Relaxed surfaces of Tl3BiSe3 (R3m)

Miller indices refer to the conventional cell with roughly a = 9.9 Å, c = 7.7 Å. A slab's termination, or an adsorbate's site, needn't be the most stable one. Unless it was free, the lattice is the bulk crystal's, which may come from another functional.

A (10-11) slab (3 Bi, 9 Se and 9 Tl atoms), relaxed in r2SCAN with the first 7 atoms held:
21
Lattice="6.2852 0 0 -1.4484 6.1161 0 0 0 29.7734" pbc="T T F"
Tl 1.829 2.313 13.065
Bi 4.311 5.451 14.134
Se 5.271 1.976 14.315
Se 0.708 5.584 14.315
Tl 3.357 1.186 16.655
Tl 0.381 3.54 16.655
Se 3.822 4.833 16.708
Tl 3.346 4.231 7.385
Bi 0.924 1.168 8.321
Se 3.601 1.33 8.456
Se 0.465 3.81 8.456
Se 0.414 0.523 10.861
Tl 4.826 2.994 10.893
Tl 1.801 5.386 10.893
Tl 0.392 0.496 18.89
Se 3.817 0.191 20.068
Bi 2.864 3.621 20.096
Se -0.694 3.759 20.068
Tl 5.246 1.753 22.424
Tl 0.497 5.509 22.424
Se 2.517 3.182 22.67

A (11-23) slab (5 Bi, 15 Se and 15 Tl atoms), relaxed in r2SCAN with the first 13 atoms held:
35
Lattice="6.2852 0 0 1.4484 15.2262 0 0 0 26.8735" pbc="T T F"
Se 5.271 11.402 11.715
Bi 4.311 4.195 11.918
Tl 0.381 1.035 12.072
Se 0.708 4.142 12.136
Tl 3.357 9.101 12.612
Se 3.822 1.825 13.097
Tl 6.666 6.926 13.514
Se 3.822 5.752 14.059
Bi 4.311 13.772 14.262
Tl 6.666 10.613 14.416
Se 6.994 13.719 14.48
Tl 1.909 3.452 14.956
Se 3.822 11.402 15.441
Bi 5.544 0.263 7.311
Se 1.92 0.219 7.591
Tl 3.17 12.327 7.568
Se 6.554 13.108 8.435
Tl 1.742 2.963 8.948
Se 5.08 1.896 9.366
Bi 5.715 9.874 9.568
Se 2.122 9.789 9.684
Tl 1.901 6.705 9.873
Tl 4.771 14.763 10.444
Se 5.278 7.461 10.661
Tl 1.768 12.585 11.244
Tl 5.198 1.214 15.892
Se 2.369 0.106 16.352
Bi 2.748 8.129 16.585
Se 5.496 8.1 16.656
Tl 5.179 5.048 16.824
Tl 1.973 12.995 17.314
Se 2.306 5.744 17.708
Tl 5.202 10.767 18.199
Se 2.318 9.71 18.683
Tl 6.78 7.418 19.487

A (01-12) slab (4 Bi, 12 Se and 12 Tl atoms), relaxed in r2SCAN with the first 11 atoms held:
28
Lattice="6.2852 0 0 0 9.8598 0 0 0 28.4464" pbc="T T F"
Tl 0.381 1.897 11.75
Tl 0.381 7.962 11.75
Se 3.822 2.908 12.559
Se 3.822 6.951 12.559
Tl 1.909 4.93 13.977
Bi 2.863 0 14.469
Se 5.545 0 14.694
Tl 5.217 3.032 15.37
Tl 5.217 6.827 15.37
Se 2.374 2.022 16.178
Se 2.374 7.838 16.178
Bi 5.524 0 7.28
Se 1.905 0 7.539
Tl 1.761 2.983 8.244
Tl 1.761 6.877 8.244
Se 5.084 2.064 8.914
Se 5.084 7.796 8.914
Tl 3.335 0 10.502
Bi 4.284 4.93 10.843
Se 0.714 4.93 10.947
Tl 0.445 0 17.726
Bi 1.285 4.93 18.082
Se 4.039 4.93 18.142
Tl 3.725 1.996 19.02
Tl 3.725 7.864 19.02
Se 0.86 2.893 19.756
Se 0.86 6.967 19.756
Tl 5.31 4.93 21.061
